Relaxed structures: Fr2VBr6

In Fr2VBr6, one V atom in 4 was replaced by Fe, Ga or In. All runs used one cell of 36 atoms, in which the atoms and the lattice relaxed.

Fr2VBr6 (Fm-3m), spin-polarized, relaxed in r2SCAN (VASP):
{"group": "Fm-3m", "cell": {"a": 10.894}, "sites": [["Br", "24e", 0, 0, 0.2289], ["Fr", "8c", 0.25, 0.25, 0.25], ["V", "4a", 0, 0, 0]]}

Fr2VBr6 (Fm-3m), spin-polarized, relaxed in PBEsol (VASP):
{"group": "Fm-3m", "cell": {"a": 10.666}, "sites": [["Br", "24e", 0, 0, 0.2316], ["Fr", "8c", 0.25, 0.25, 0.25], ["V", "4a", 0, 0, 0]]}

Fe substituting for V in Fr2VBr6 (Fm-3m), 1 in 4, spin-polarized, relaxed in r2SCAN (VASP):
{"group": "Pm-3m", "cell": {"a": 10.898}, "sites": [["Br", "6e", 0, 0, 0.2346], ["Br", "6f", 0.2282, 0.5, 0.5], ["Br", "12h", 0, 0.2727, 0.5], ["Fe", "1a", 0, 0, 0], ["Fr", "8g", 0.2459, 0.2459, 0.2459], ["V", "3c", 0, 0.5, 0.5]]}

Fe substituting for V in Fr2VBr6 (Fm-3m), 1 in 4, spin-polarized, relaxed in PBEsol (VASP) (doubtful):
{"group": "Pm-3m", "cell": {"a": 10.661}, "sites": [["Br", "6e", 0, 0, 0.2256], ["Br", "6f", 0.2317, 0.5, 0.5], ["Br", "12h", 0, 0.2682, 0.5], ["Fe", "1a", 0, 0, 0], ["Fr", "8g", 0.2494, 0.2494, 0.2494], ["V", "3c", 0, 0.5, 0.5]]}

Ga substituting for V in Fr2VBr6 (Fm-3m), 1 in 4, spin-polarized, relaxed in r2SCAN (VASP):
{"group": "Pm-3m", "cell": {"a": 10.928}, "sites": [["Br", "6e", 0, 0, 0.2346], ["Br", "6f", 0.2262, 0.5, 0.5], ["Br", "12h", 0, 0.2727, 0.5], ["Fr", "8g", 0.2442, 0.2442, 0.2442], ["Ga", "1a", 0, 0, 0], ["V", "3c", 0, 0.5, 0.5]]}

Ga substituting for V in Fr2VBr6 (Fm-3m), 1 in 4, spin-polarized, relaxed in PBEsol (VASP):
{"group": "Pm-3m", "cell": {"a": 10.668}, "sites": [["Br", "6e", 0, 0, 0.2398], ["Br", "6f", 0.2308, 0.5, 0.5], ["Br", "12h", 0, 0.27, 0.5], ["Fr", "8g", 0.2459, 0.2459, 0.2459], ["Ga", "1a", 0, 0, 0], ["V", "3c", 0, 0.5, 0.5]]}

In substituting for V in Fr2VBr6 (Fm-3m), 1 in 4, spin-polarized, relaxed in r2SCAN (VASP):
{"group": "Pm-3m", "cell": {"a": 10.962}, "sites": [["Br", "6e", 0, 0, 0.2469], ["Br", "6f", 0.2255, 0.5, 0.5], ["Br", "12h", 0, 0.2739, 0.5], ["Fr", "8g", 0.2436, 0.2436, 0.2436], ["In", "1a", 0, 0, 0], ["V", "3c", 0, 0.5, 0.5]]}

In substituting for V in Fr2VBr6 (Fm-3m), 1 in 4, spin-polarized, relaxed in PBEsol (VASP):
{"group": "Pm-3m", "cell": {"a": 10.708}, "sites": [["Br", "6e", 0, 0, 0.2517], ["Br", "6f", 0.2301, 0.5, 0.5], ["Br", "12h", 0, 0.2711, 0.5], ["Fr", "8g", 0.2458, 0.2458, 0.2458], ["In", "1a", 0, 0, 0], ["V", "3c", 0, 0.5, 0.5]]}
